Relaxed structures from a DFT study of MoOCl4 adsorbed on Mo(110)

They can include metastable forms and reference structures, such as a clean host or a free molecule. Learned potentials proposed many of the starting structures, and made any amorphous part.

A slab (Cl4Mo65O), relaxed in rev-vdW-DF2 with the first 32 atoms held:
70
Lattice="10.9074 0 0 -3.6358 10.2836 0 0 0 25" pbc="T T F"
Mo 0 0 6
Mo 2.727 0 6
Mo 5.454 0 6
Mo 8.181 0 6
Mo -0.909 2.571 6
Mo 1.818 2.571 6
Mo 4.545 2.571 6
Mo 7.272 2.571 6
Mo -1.818 5.142 6
Mo 0.909 5.142 6
Mo 3.636 5.142 6
Mo 6.363 5.142 6
Mo -2.727 7.713 6
Mo 0 7.713 6
Mo 2.727 7.713 6
Mo 5.454 7.713 6
Mo 0.909 1.285 8.226
Mo 3.636 1.285 8.226
Mo 6.363 1.285 8.226
Mo 9.089 1.285 8.226
Mo 0 3.856 8.226
Mo 2.727 3.856 8.226
Mo 5.454 3.856 8.226
Mo 8.181 3.856 8.226
Mo -0.909 6.427 8.226
Mo 1.818 6.427 8.226
Mo 4.545 6.427 8.226
Mo 7.272 6.427 8.226
Mo -1.818 8.998 8.226
Mo 0.909 8.998 8.226
Mo 3.636 8.998 8.226
Mo 6.363 8.998 8.226
Mo 1.836 2.578 10.434
Mo 7.28 2.561 10.435
Mo 6.337 5.118 10.439
Mo 2.751 0.02 10.452
Mo 5.47 0.002 10.457
Mo 4.548 2.566 10.475
Mo 10 2.561 10.48
Mo 0.912 5.142 10.453
Mo 3.625 5.146 10.46
Mo 9.071 5.141 10.476
Mo 0.003 7.723 10.47
Mo 2.733 7.716 10.468
Mo 5.445 7.703 10.457
Mo 8.175 7.711 10.46
Mo -3.625 10.271 10.502
Mo 4.566 10.277 10.482
Mo 5.457 3.811 12.537
Mo 3.602 1.281 12.565
Mo 6.389 1.284 12.615
Mo 8.983 1.417 12.645
Mo 0.113 3.804 12.56
Mo 2.733 3.859 12.618
Mo 1.798 6.412 12.606
Mo 7.168 6.411 12.573
Mo 3.639 9.012 12.584
Mo 0.95 1.254 12.661
Mo 8.229 3.875 12.679
Mo -0.852 6.332 12.671
Mo 4.526 6.495 12.672
Mo 0.934 8.913 12.682
Mo -1.791 8.991 12.671
Mo 6.486 9.02 12.741
O 8.578 5.62 13.953
Cl 10.255 0.583 14.546
Mo -2.669 7.556 14.63
Cl -0.448 8.892 14.838
Cl 5.886 6.491 14.858
Cl 7.828 8.561 16.672

A slab (Cl4Mo65O), relaxed in rev-vdW-DF2 with the first 32 atoms held:
70
Lattice="10.9074 0 0 -3.6358 10.2836 0 0 0 25" pbc="T T F"
Mo 0 0 6
Mo 2.727 0 6
Mo 5.454 0 6
Mo 8.181 0 6
Mo -0.909 2.571 6
Mo 1.818 2.571 6
Mo 4.545 2.571 6
Mo 7.272 2.571 6
Mo -1.818 5.142 6
Mo 0.909 5.142 6
Mo 3.636 5.142 6
Mo 6.363 5.142 6
Mo -2.727 7.713 6
Mo 0 7.713 6
Mo 2.727 7.713 6
Mo 5.454 7.713 6
Mo 0.909 1.285 8.226
Mo 3.636 1.285 8.226
Mo 6.363 1.285 8.226
Mo 9.089 1.285 8.226
Mo 0 3.856 8.226
Mo 2.727 3.856 8.226
Mo 5.454 3.856 8.226
Mo 8.181 3.856 8.226
Mo -0.909 6.427 8.226
Mo 1.818 6.427 8.226
Mo 4.545 6.427 8.226
Mo 7.272 6.427 8.226
Mo -1.818 8.998 8.226
Mo 0.909 8.998 8.226
Mo 3.636 8.998 8.226
Mo 6.363 8.998 8.226
Mo 5.464 0.015 10.445
Mo 1.807 2.587 10.423
Mo 7.288 2.553 10.438
Mo 6.341 5.104 10.442
Mo 5.436 7.715 10.418
Mo 0.015 0.001 10.479
Mo 2.752 0.028 10.455
Mo 4.541 2.572 10.487
Mo 9.993 2.57 10.47
Mo 3.628 5.138 10.465
Mo 9.067 5.136 10.477
Mo 0.895 5.151 10.474
Mo -2.723 7.722 10.475
Mo 0 7.725 10.482
Mo 2.724 7.724 10.466
Mo 4.559 10.277 10.472
Mo 7.164 6.425 12.548
Mo 3.656 1.242 12.569
Mo 0.899 1.301 12.642
Mo 6.387 1.295 12.618
Mo 9.019 1.38 12.605
Mo 0.107 3.791 12.581
Mo 5.543 3.763 12.591
Mo 2.699 3.9 12.649
Mo 1.827 6.403 12.615
Mo 4.463 6.462 12.644
Mo 3.694 8.985 12.592
Mo 8.22 3.897 12.716
Mo -1.776 9.036 12.665
Mo 0.89 9.011 12.669
Mo 6.363 8.999 12.72
Mo -0.928 6.444 12.766
O 8.454 5.553 13.988
Cl 4.262 4.687 14.521
Mo 8.131 7.579 14.488
Cl 0.747 7.295 14.619
Cl -3.227 10.045 14.688
Cl 8.162 7.306 16.797

A slab (Cl4Mo65O), relaxed in rev-vdW-DF2 with the first 32 atoms held:
70
Lattice="10.9074 0 0 -3.6358 10.2836 0 0 0 25" pbc="T T F"
Mo 0 0 6
Mo 2.727 0 6
Mo 5.454 0 6
Mo 8.181 0 6
Mo -0.909 2.571 6
Mo 1.818 2.571 6
Mo 4.545 2.571 6
Mo 7.272 2.571 6
Mo -1.818 5.142 6
Mo 0.909 5.142 6
Mo 3.636 5.142 6
Mo 6.363 5.142 6
Mo -2.727 7.713 6
Mo 0 7.713 6
Mo 2.727 7.713 6
Mo 5.454 7.713 6
Mo 0.909 1.285 8.226
Mo 3.636 1.285 8.226
Mo 6.363 1.285 8.226
Mo 9.089 1.285 8.226
Mo 0 3.856 8.226
Mo 2.727 3.856 8.226
Mo 5.454 3.856 8.226
Mo 8.181 3.856 8.226
Mo -0.909 6.427 8.226
Mo 1.818 6.427 8.226
Mo 4.545 6.427 8.226
Mo 7.272 6.427 8.226
Mo -1.818 8.998 8.226
Mo 0.909 8.998 8.226
Mo 3.636 8.998 8.226
Mo 6.363 8.998 8.226
Mo 6.41 5.154 10.438
Mo 5.464 7.715 10.448
Mo 1.785 10.254 10.448
Mo -0.001 0.008 10.453
Mo 4.541 2.546 10.481
Mo 1.835 2.56 10.479
Mo 7.282 2.588 10.469
Mo 9.974 2.581 10.499
Mo 0.906 5.133 10.454
Mo 3.623 5.137 10.451
Mo -1.814 5.154 10.478
Mo -2.723 7.733 10.458
Mo -0.009 7.687 10.461
Mo 2.722 7.709 10.453
Mo -0.903 10.266 10.464
Mo 4.55 10.279 10.454
Mo 6.425 1.2 12.583
Mo 0.959 1.273 12.601
Mo 0.048 3.857 12.593
Mo 5.398 3.927 12.585
Mo -0.885 6.42 12.573
Mo 1.841 6.426 12.614
Mo 7.212 6.408 12.619
Mo 4.505 6.458 12.588
Mo 3.713 8.931 12.59
Mo -1.812 9.024 12.587
Mo 0.941 9.005 12.609
Mo 6.375 9.005 12.62
Mo 9.164 1.22 12.668
Mo 2.676 3.925 12.665
Mo 3.598 1.32 12.766
Mo 8.124 3.806 12.824
O 4.062 3.013 13.935
Cl 4.984 0.298 14.644
Mo 6.26 2.738 14.619
Cl 7.301 5.101 14.838
Cl 8.728 2.328 14.888
Cl 5.613 2.867 16.876

A slab (Cl4Mo65O), relaxed in rev-vdW-DF2 with the first 32 atoms held:
70
Lattice="10.9074 0 0 -3.6358 10.2836 0 0 0 25" pbc="T T F"
Mo 0 0 6
Mo 2.727 0 6
Mo 5.454 0 6
Mo 8.181 0 6
Mo -0.909 2.571 6
Mo 1.818 2.571 6
Mo 4.545 2.571 6
Mo 7.272 2.571 6
Mo -1.818 5.142 6
Mo 0.909 5.142 6
Mo 3.636 5.142 6
Mo 6.363 5.142 6
Mo -2.727 7.713 6
Mo 0 7.713 6
Mo 2.727 7.713 6
Mo 5.454 7.713 6
Mo 0.909 1.285 8.226
Mo 3.636 1.285 8.226
Mo 6.363 1.285 8.226
Mo 9.089 1.285 8.226
Mo 0 3.856 8.226
Mo 2.727 3.856 8.226
Mo 5.454 3.856 8.226
Mo 8.181 3.856 8.226
Mo -0.909 6.427 8.226
Mo 1.818 6.427 8.226
Mo 4.545 6.427 8.226
Mo 7.272 6.427 8.226
Mo -1.818 8.998 8.226
Mo 0.909 8.998 8.226
Mo 3.636 8.998 8.226
Mo 6.363 8.998 8.226
Mo 5.48 0.01 10.438
Mo 7.292 2.55 10.442
Mo 1.816 2.59 10.438
Mo 3.607 5.144 10.45
Mo 6.341 5.112 10.438
Mo 5.447 7.693 10.446
Mo 2.75 0.026 10.455
Mo -0.908 2.566 10.474
Mo 4.549 2.569 10.469
Mo 9.066 5.138 10.477
Mo 0.894 5.159 10.474
Mo -2.714 7.718 10.494
Mo -0.006 7.738 10.462
Mo 2.726 7.717 10.458
Mo -3.612 10.268 10.5
Mo 4.563 10.273 10.469
Mo 5.457 3.807 12.531
Mo 3.661 1.301 12.56
Mo 6.386 1.285 12.621
Mo 9.024 1.368 12.604
Mo 0.092 3.779 12.588
Mo 2.732 3.853 12.617
Mo 7.166 6.344 12.594
Mo 1.845 6.374 12.594
Mo 0.943 8.979 12.629
Mo 3.65 9.027 12.579
Mo 0.908 1.321 12.66
Mo 8.233 3.844 12.704
Mo -0.969 6.442 12.718
Mo 4.501 6.485 12.655
Mo 6.448 8.987 12.682
Mo -1.736 9.073 12.698
O 8.526 5.487 13.994
Mo 8.196 7.529 14.573
Cl -3.234 10.029 14.726
Cl 5.799 6.679 14.835
Cl -0.222 8.058 14.751
Cl 8.305 7.28 16.919
